Relaxed structures from a DFT study of Mn at the Σ7 (321)[-111] symmetric tilt grain boundary in fcc Ir

They can include metastable forms and reference structures, such as a clean host or a free molecule. Learned potentials proposed many of the starting structures, and made any amorphous part.

A slab (143 Ir and 1 Mn atoms, net moment 3.8 μB), relaxed in r2SCAN with the first 24 atoms held:
144
Lattice="8.8796 -4.1531 0 2.2199 8.3061 0 0 0 37.08" pbc="T T F"
Ir 4.966 -2.221 16.586
Ir 2.746 1.932 16.586
Ir 9.406 1.932 16.586
Ir 4.966 0.387 17.135
Ir 2.747 4.539 17.135
Ir 9.406 4.539 17.135
Ir 7.329 -0.869 17.655
Ir 5.109 3.284 17.655
Ir 2.889 7.437 17.655
Ir 0.492 1.646 18.005
Ir 7.152 1.646 18.005
Ir 4.932 5.799 18.005
Ir 6.042 -2.507 19.076
Ir 3.822 1.646 19.076
Ir 1.602 5.799 19.076
Ir 3.999 -0.869 19.426
Ir 1.779 3.284 19.426
Ir 8.438 3.284 19.426
Ir 1.636 0.387 19.946
Ir 8.297 0.386 19.946
Ir 6.076 4.539 19.946
Ir 8.296 -2.221 20.495
Ir 6.076 1.932 20.495
Ir 3.856 6.085 20.495
Ir 9.526 -1.605 6.496
Ir 7.306 2.548 6.496
Ir 5.086 6.701 6.496
Ir 2.789 1.036 6.933
Ir 9.449 1.036 6.933
Ir 7.229 5.189 6.933
Ir 4.989 -0.463 7.405
Ir 2.77 3.69 7.405
Ir 9.429 3.69 7.405
Ir 7.229 -1.943 7.844
Ir 5.009 2.21 7.844
Ir 2.789 6.363 7.844
Ir 0.527 0.702 8.302
Ir 7.187 0.702 8.302
Ir 4.967 4.855 8.302
Ir 2.757 -0.736 8.906
Ir 9.417 -0.736 8.906
Ir 7.197 3.417 8.906
Ir 5.003 -2.207 9.434
Ir 2.783 1.946 9.434
Ir 9.443 1.946 9.434
Ir 5.009 0.461 9.933
Ir 2.789 4.614 9.933
Ir 9.449 4.614 9.933
Ir 7.226 -1.017 10.425
Ir 5.006 3.137 10.425
Ir 2.786 7.29 10.425
Ir 0.546 1.647 10.956
Ir 7.206 1.647 10.956
Ir 4.986 5.8 10.956
Ir 2.766 0.162 11.446
Ir 9.426 0.162 11.446
Ir 7.206 4.315 11.446
Ir 4.996 -1.328 11.952
Ir 2.776 2.825 11.952
Ir 9.436 2.825 11.952
Ir 7.205 -2.829 12.494
Ir 4.985 1.324 12.494
Ir 2.765 5.478 12.494
Ir 0.56 -0.159 12.984
Ir 7.22 -0.159 12.984
Ir 5 3.995 12.984
Ir 9.44 -1.636 13.5
Ir 7.22 2.517 13.499
Ir 5 6.67 13.5
Ir 2.777 1.043 14.032
Ir 9.437 1.043 14.032
Ir 7.217 5.196 14.032
Ir 4.998 -0.442 14.543
Ir 2.778 3.711 14.543
Ir 9.438 3.711 14.543
Ir 7.205 -1.934 15.062
Ir 4.985 2.219 15.062
Ir 2.765 6.372 15.062
Ir 0.547 0.732 15.56
Ir 7.207 0.732 15.559
Ir 4.987 4.885 15.56
Ir 2.777 -0.742 16.059
Ir 9.436 -0.742 16.059
Ir 7.217 3.411 16.059
Ir 6.106 -0.742 21.023
Ir 3.886 3.412 21.02
Ir 10.547 3.411 21.021
Ir 3.876 0.733 21.521
Ir 1.658 4.886 21.522
Ir 8.316 4.886 21.52
Ir 1.654 2.219 22.02
Ir 8.314 2.219 22.018
Ir 6.093 6.373 22.019
Ir 1.67 -0.439 22.541
Ir 8.328 -0.442 22.538
Ir 6.108 3.713 22.535
Ir 6.107 1.044 23.047
Ir 8.324 -3.114 23.058
Ir 3.885 5.197 23.05
Ir 6.108 -1.636 23.581
Ir 3.89 2.519 23.577
Ir 10.547 2.516 23.582
Ir 3.889 -0.159 24.097
Ir 1.671 3.998 24.095
Ir 8.324 3.994 24.093
Ir 1.66 1.331 24.596
Ir 8.319 1.327 24.588
Ir 6.093 5.478 24.588
Ir 8.325 -1.326 25.13
Ir 6.103 2.829 25.121
Ir 3.885 6.981 25.13
Ir 6.099 0.158 25.626
Ir 3.875 4.319 25.638
Ir 10.535 4.321 25.613
Ir 6.098 -2.513 26.128
Ir 3.881 1.649 26.121
Ir 1.658 5.805 26.132
Ir 1.674 3.123 26.65
Ir 3.896 -1.02 26.658
Ir 8.334 3.137 26.661
Ir 8.345 0.471 27.139
Ir 1.673 0.46 27.155
Ir 6.123 4.614 27.154
Ir 8.336 -2.213 27.648
Ir 6.088 1.937 27.627
Ir 3.876 6.11 27.661
Ir 6.1 -0.731 28.165
Ir 3.861 3.416 28.17
Ir 10.529 3.415 28.206
Ir 3.868 0.714 28.76
Ir 1.661 4.884 28.769
Ir 8.316 4.851 28.779
Ir 8.32 2.198 29.209
Ir 1.684 2.202 29.254
Ir 6.123 6.376 29.256
Ir 1.661 -0.488 29.681
Ir 8.338 -0.422 29.668
Ir 6.119 3.679 29.676
Ir 8.35 -3.056 30.134
Ir 6.112 1.034 30.143
Ir 3.959 5.169 30.117
Ir 6.21 -1.588 30.578
Ir 3.979 2.552 30.585
Mn 10.583 2.542 30.692

A slab (144 Ir and 1 Mn atoms, net moment 3.1 μB), relaxed in r2SCAN with the first 24 atoms held:
145
Lattice="8.8796 -4.1531 0 2.2199 8.3061 0 0 0 37.08" pbc="T T F"
Ir 4.966 -2.221 16.586
Ir 2.746 1.932 16.586
Ir 9.406 1.932 16.586
Ir 4.966 0.387 17.135
Ir 2.747 4.539 17.135
Ir 9.406 4.539 17.135
Ir 7.329 -0.869 17.655
Ir 5.109 3.284 17.655
Ir 2.889 7.437 17.655
Ir 0.492 1.646 18.005
Ir 7.152 1.646 18.005
Ir 4.932 5.799 18.005
Ir 6.042 -2.507 19.076
Ir 3.822 1.646 19.076
Ir 1.602 5.799 19.076
Ir 3.999 -0.869 19.426
Ir 1.779 3.284 19.426
Ir 8.438 3.284 19.426
Ir 1.636 0.387 19.946
Ir 8.297 0.386 19.946
Ir 6.076 4.539 19.946
Ir 8.296 -2.221 20.495
Ir 6.076 1.932 20.495
Ir 3.856 6.085 20.495
Mn 7.273 -0.136 5.896
Ir 9.511 -1.602 6.483
Ir 7.292 2.532 6.474
Ir 5.095 6.702 6.493
Ir 2.803 1.029 6.934
Ir 9.458 1.036 6.915
Ir 7.222 5.183 6.92
Ir 5.011 -0.443 7.333
Ir 2.766 3.686 7.399
Ir 9.423 3.681 7.401
Ir 7.228 -1.956 7.828
Ir 4.999 2.221 7.839
Ir 2.805 6.372 7.844
Ir 0.535 0.703 8.29
Ir 4.973 4.867 8.305
Ir 7.193 0.736 8.378
Ir 2.75 -0.734 8.919
Ir 9.426 -0.739 8.909
Ir 7.199 3.429 8.902
Ir 5.006 -2.2 9.418
Ir 2.781 1.944 9.432
Ir 9.448 1.949 9.43
Ir 5.006 0.459 9.922
Ir 2.791 4.616 9.929
Ir 9.447 4.605 9.939
Ir 7.224 -1.024 10.422
Ir 5.006 3.135 10.413
Ir 2.779 7.284 10.435
Ir 0.544 1.644 10.954
Ir 7.207 1.653 10.969
Ir 4.987 5.801 10.954
Ir 2.766 0.164 11.447
Ir 9.426 0.16 11.443
Ir 7.205 4.317 11.45
Ir 4.997 -1.326 11.945
Ir 2.775 2.824 11.952
Ir 9.442 2.822 11.96
Ir 7.206 -2.827 12.493
Ir 4.986 1.328 12.495
Ir 2.767 5.475 12.496
Ir 0.558 -0.159 12.988
Ir 7.221 -0.159 12.986
Ir 4.999 3.995 12.983
Ir 9.44 -1.637 13.499
Ir 7.22 2.52 13.502
Ir 5.001 6.67 13.497
Ir 2.776 1.042 14.031
Ir 9.436 1.042 14.03
Ir 7.216 5.196 14.026
Ir 4.998 -0.443 14.54
Ir 2.778 3.71 14.542
Ir 9.437 3.71 14.544
Ir 7.204 -1.934 15.061
Ir 4.984 2.218 15.06
Ir 2.766 6.371 15.063
Ir 0.546 0.732 15.561
Ir 7.207 0.733 15.559
Ir 4.987 4.886 15.56
Ir 2.777 -0.742 16.058
Ir 9.437 -0.741 16.059
Ir 7.216 3.412 16.061
Ir 6.107 -0.742 21.022
Ir 3.887 3.411 21.022
Ir 10.546 3.411 21.021
Ir 3.877 0.732 21.521
Ir 1.658 4.885 21.521
Ir 8.317 4.885 21.521
Ir 1.655 2.219 22.019
Ir 8.315 2.219 22.019
Ir 6.095 6.372 22.019
Ir 1.668 -0.442 22.538
Ir 8.328 -0.442 22.538
Ir 6.108 3.711 22.538
Ir 8.327 -3.11 23.049
Ir 6.107 1.043 23.049
Ir 3.887 5.196 23.049
Ir 6.11 -1.636 23.581
Ir 3.89 2.517 23.581
Ir 10.55 2.517 23.581
Ir 3.89 -0.159 24.097
Ir 1.67 3.995 24.097
Ir 8.33 3.994 24.097
Ir 1.655 1.324 24.587
Ir 8.315 1.325 24.587
Ir 6.095 5.478 24.587
Ir 8.326 -1.328 25.129
Ir 6.106 2.825 25.129
Ir 3.886 6.978 25.129
Ir 6.096 0.162 25.635
Ir 3.877 4.315 25.635
Ir 10.536 4.315 25.635
Ir 6.096 -2.506 26.125
Ir 3.876 1.647 26.125
Ir 1.656 5.8 26.125
Ir 3.896 -1.017 26.656
Ir 1.677 3.137 26.656
Ir 8.336 3.136 26.656
Ir 1.679 0.461 27.148
Ir 8.339 0.461 27.148
Ir 6.119 4.614 27.148
Ir 8.333 -2.207 27.647
Ir 6.113 1.946 27.647
Ir 3.893 6.099 27.647
Ir 6.087 -0.736 28.175
Ir 3.867 3.417 28.175
Ir 10.527 3.417 28.175
Ir 3.857 0.702 28.779
Ir 1.637 4.855 28.779
Ir 8.297 4.855 28.779
Ir 1.68 2.209 29.237
Ir 8.339 2.209 29.237
Ir 6.119 6.363 29.237
Ir 1.66 -0.463 29.676
Ir 8.319 -0.463 29.676
Ir 6.099 3.69 29.676
Ir 8.339 -3.117 30.148
Ir 6.119 1.036 30.148
Ir 3.899 5.189 30.148
Ir 6.196 -1.605 30.585
Ir 3.976 2.548 30.585
Ir 10.636 2.548 30.585

A slab (143 Ir and 1 Mn atoms, net moment 3.4 μB), relaxed in r2SCAN with the first 24 atoms held:
144
Lattice="8.8796 -4.1531 0 2.2199 8.3061 0 0 0 37.08" pbc="T T F"
Ir 4.966 -2.221 16.586
Ir 2.746 1.932 16.586
Ir 9.406 1.932 16.586
Ir 4.966 0.387 17.135
Ir 2.747 4.539 17.135
Ir 9.406 4.539 17.135
Ir 7.329 -0.869 17.655
Ir 5.109 3.284 17.655
Ir 2.889 7.437 17.655
Ir 0.492 1.646 18.005
Ir 7.152 1.646 18.005
Ir 4.932 5.799 18.005
Ir 6.042 -2.507 19.076
Ir 3.822 1.646 19.076
Ir 1.602 5.799 19.076
Ir 3.999 -0.869 19.426
Ir 1.779 3.284 19.426
Ir 8.438 3.284 19.426
Ir 1.636 0.387 19.946
Ir 8.297 0.386 19.946
Ir 6.076 4.539 19.946
Ir 8.296 -2.221 20.495
Ir 6.076 1.932 20.495
Ir 3.856 6.085 20.495
Ir 9.525 -1.605 6.496
Ir 7.306 2.548 6.496
Ir 5.086 6.701 6.496
Ir 2.789 1.036 6.933
Ir 9.448 1.036 6.933
Ir 7.228 5.189 6.933
Ir 4.989 -0.463 7.404
Ir 2.769 3.69 7.404
Ir 9.429 3.69 7.404
Ir 7.229 -1.944 7.844
Ir 5.009 2.21 7.844
Ir 2.789 6.363 7.844
Ir 0.527 0.702 8.302
Ir 7.186 0.702 8.302
Ir 4.966 4.855 8.301
Ir 2.757 -0.736 8.905
Ir 9.417 -0.736 8.905
Ir 7.197 3.417 8.905
Ir 5.003 -2.207 9.434
Ir 2.783 1.946 9.433
Ir 9.443 1.946 9.434
Ir 5.009 0.461 9.933
Ir 2.789 4.614 9.933
Ir 9.449 4.614 9.933
Ir 7.226 -1.016 10.425
Ir 5.006 3.137 10.425
Ir 2.786 7.29 10.425
Ir 0.546 1.647 10.956
Ir 7.206 1.647 10.956
Ir 4.986 5.8 10.956
Ir 2.766 0.162 11.446
Ir 9.426 0.162 11.446
Ir 7.206 4.315 11.446
Ir 4.996 -1.328 11.952
Ir 2.776 2.825 11.952
Ir 9.436 2.825 11.952
Ir 7.204 -2.828 12.494
Ir 4.985 1.325 12.493
Ir 2.764 5.478 12.494
Ir 0.56 -0.158 12.984
Ir 7.219 -0.159 12.984
Ir 4.999 3.995 12.984
Ir 9.439 -1.636 13.5
Ir 7.219 2.517 13.499
Ir 5 6.67 13.499
Ir 2.777 1.043 14.031
Ir 9.437 1.043 14.031
Ir 7.217 5.196 14.031
Ir 4.998 -0.442 14.543
Ir 2.778 3.711 14.543
Ir 9.438 3.711 14.543
Ir 7.205 -1.934 15.062
Ir 4.985 2.219 15.062
Ir 2.765 6.373 15.062
Ir 0.547 0.732 15.56
Ir 7.207 0.732 15.559
Ir 4.987 4.885 15.56
Ir 2.777 -0.742 16.059
Ir 9.436 -0.742 16.06
Ir 7.216 3.411 16.059
Ir 6.106 -0.742 21.021
Ir 3.887 3.412 21.019
Ir 10.546 3.413 21.019
Ir 3.876 0.732 21.521
Ir 1.657 4.887 21.52
Ir 8.315 4.885 21.52
Ir 1.656 2.225 22.023
Ir 8.315 2.221 22.02
Ir 6.094 6.373 22.019
Ir 1.669 -0.44 22.539
Ir 8.328 -0.441 22.533
Ir 6.108 3.712 22.534
Ir 8.327 -3.108 23.048
Ir 6.108 1.041 23.044
Ir 3.885 5.199 23.05
Ir 6.111 -1.638 23.583
Ir 3.898 2.518 23.581
Ir 10.546 2.516 23.582
Ir 3.89 -0.161 24.098
Ir 1.669 3.989 24.091
Ir 8.33 3.992 24.098
Ir 1.657 1.324 24.59
Ir 8.317 1.327 24.586
Ir 6.094 5.476 24.588
Ir 8.326 -1.325 25.132
Ir 6.097 2.822 25.121
Ir 3.877 6.98 25.136
Ir 6.099 0.162 25.631
Ir 3.873 4.319 25.633
Ir 10.536 4.32 25.628
Ir 6.104 -2.518 26.128
Ir 3.879 1.651 26.119
Ir 1.656 5.803 26.13
Ir 1.674 3.135 26.649
Ir 3.895 -1.019 26.655
Ir 8.333 3.131 26.669
Ir 8.343 0.486 27.145
Ir 6.126 4.609 27.142
Ir 1.673 0.459 27.151
Ir 6.106 1.945 27.64
Ir 3.88 6.103 27.648
Ir 8.338 -2.212 27.656
Mn 10.542 3.431 28.148
Ir 6.089 -0.737 28.173
Ir 3.867 3.413 28.168
Ir 3.859 0.704 28.771
Ir 1.644 4.859 28.78
Ir 8.294 4.86 28.761
Ir 1.672 2.192 29.23
Ir 6.117 6.362 29.23
Ir 8.335 2.215 29.251
Ir 1.656 -0.467 29.67
Ir 8.319 -0.456 29.667
Ir 6.102 3.689 29.668
Ir 8.334 -3.127 30.125
Ir 6.117 1.038 30.137
Ir 3.888 5.204 30.132
Ir 10.607 2.57 30.522
Ir 6.193 -1.611 30.574
Ir 3.972 2.549 30.578

A slab (143 Ir and 1 Mn atoms, net moment 2.8 μB), relaxed in r2SCAN with the first 24 atoms held:
144
Lattice="8.8796 -4.1531 0 2.2199 8.3061 0 0 0 37.08" pbc="T T F"
Ir 4.966 -2.221 16.586
Ir 2.746 1.932 16.586
Ir 9.406 1.932 16.586
Ir 4.966 0.387 17.135
Ir 2.747 4.539 17.135
Ir 9.406 4.539 17.135
Ir 7.329 -0.869 17.655
Ir 5.109 3.284 17.655
Ir 2.889 7.437 17.655
Ir 0.492 1.646 18.005
Ir 7.152 1.646 18.005
Ir 4.932 5.799 18.005
Ir 6.042 -2.507 19.076
Ir 3.822 1.646 19.076
Ir 1.602 5.799 19.076
Ir 3.999 -0.869 19.426
Ir 1.779 3.284 19.426
Ir 8.438 3.284 19.426
Ir 1.636 0.387 19.946
Ir 8.297 0.386 19.946
Ir 6.076 4.539 19.946
Ir 8.296 -2.221 20.495
Ir 6.076 1.932 20.495
Ir 3.856 6.085 20.495
Ir 9.526 -1.605 6.497
Ir 7.306 2.548 6.497
Ir 5.086 6.701 6.497
Ir 2.789 1.036 6.934
Ir 9.448 1.036 6.934
Ir 7.228 5.189 6.934
Ir 4.989 -0.463 7.405
Ir 2.769 3.69 7.405
Ir 9.429 3.69 7.405
Ir 7.229 -1.944 7.844
Ir 5.009 2.21 7.845
Ir 2.789 6.363 7.845
Ir 0.527 0.702 8.302
Ir 7.186 0.702 8.302
Ir 4.966 4.855 8.302
Ir 2.757 -0.736 8.906
Ir 9.417 -0.736 8.906
Ir 7.197 3.417 8.906
Ir 5.003 -2.207 9.434
Ir 2.783 1.946 9.434
Ir 9.443 1.946 9.434
Ir 5.009 0.461 9.933
Ir 2.789 4.614 9.933
Ir 9.449 4.614 9.933
Ir 7.226 -1.017 10.425
Ir 5.006 3.137 10.425
Ir 2.786 7.29 10.425
Ir 0.546 1.647 10.956
Ir 7.205 1.647 10.957
Ir 4.986 5.8 10.957
Ir 2.766 0.162 11.446
Ir 9.426 0.162 11.447
Ir 7.206 4.315 11.446
Ir 4.996 -1.328 11.952
Ir 2.776 2.825 11.952
Ir 9.435 2.825 11.952
Ir 7.204 -2.829 12.494
Ir 4.984 1.324 12.494
Ir 2.765 5.478 12.494
Ir 0.56 -0.159 12.984
Ir 7.219 -0.159 12.985
Ir 5 3.994 12.984
Ir 9.44 -1.636 13.499
Ir 7.22 2.517 13.5
Ir 5 6.67 13.5
Ir 2.777 1.043 14.031
Ir 9.437 1.043 14.032
Ir 7.217 5.196 14.032
Ir 4.998 -0.442 14.543
Ir 2.778 3.711 14.543
Ir 9.438 3.711 14.543
Ir 7.205 -1.934 15.062
Ir 4.985 2.219 15.062
Ir 2.765 6.372 15.062
Ir 0.547 0.732 15.559
Ir 7.207 0.732 15.56
Ir 4.987 4.885 15.56
Ir 2.777 -0.742 16.06
Ir 9.437 -0.742 16.059
Ir 7.217 3.411 16.06
Ir 6.105 -0.743 21.021
Ir 3.887 3.41 21.021
Ir 10.546 3.414 21.017
Ir 3.878 0.731 21.521
Ir 1.658 4.891 21.525
Ir 8.319 4.886 21.524
Ir 1.654 2.22 22.019
Ir 8.314 2.221 22.014
Ir 6.094 6.373 22.015
Ir 1.667 -0.439 22.538
Ir 8.332 -0.437 22.529
Ir 6.11 3.709 22.534
Ir 6.108 1.041 23.049
Ir 3.891 5.196 23.048
Ir 8.325 -3.109 23.051
Ir 6.108 -1.64 23.586
Ir 3.889 2.515 23.583
Ir 10.55 2.513 23.577
Ir 3.893 -0.16 24.098
Ir 1.67 3.99 24.101
Ir 8.331 3.997 24.095
Ir 1.647 1.325 24.593
Ir 8.317 1.325 24.587
Ir 6.083 5.471 24.581
Ir 8.328 -1.327 25.126
Ir 6.109 2.824 25.127
Ir 3.886 6.982 25.129
Ir 6.108 0.155 25.636
Ir 3.883 4.319 25.628
Ir 10.539 4.318 25.633
Ir 6.098 -2.511 26.133
Ir 3.875 1.644 26.126
Ir 1.658 5.798 26.122
Ir 8.345 3.152 26.65
Ir 3.906 -1.021 26.652
Ir 1.667 3.132 26.658
Ir 1.674 0.466 27.144
Ir 8.345 0.467 27.147
Ir 6.12 4.615 27.147
Mn 8.325 -2.207 27.642
Ir 6.115 1.945 27.647
Ir 3.897 6.097 27.639
Ir 6.101 -0.743 28.173
Ir 3.865 3.413 28.166
Ir 10.53 3.423 28.17
Ir 3.847 0.702 28.775
Ir 1.635 4.845 28.774
Ir 8.297 4.859 28.782
Ir 1.667 2.213 29.245
Ir 8.339 2.21 29.227
Ir 6.115 6.364 29.23
Ir 1.646 -0.457 29.663
Ir 8.333 -0.491 29.654
Ir 6.107 3.688 29.674
Ir 8.341 -3.109 30.099
Ir 6.117 1.03 30.144
Ir 3.902 5.188 30.139
Ir 6.198 -1.591 30.576
Ir 4.001 2.549 30.572
Ir 10.632 2.53 30.574
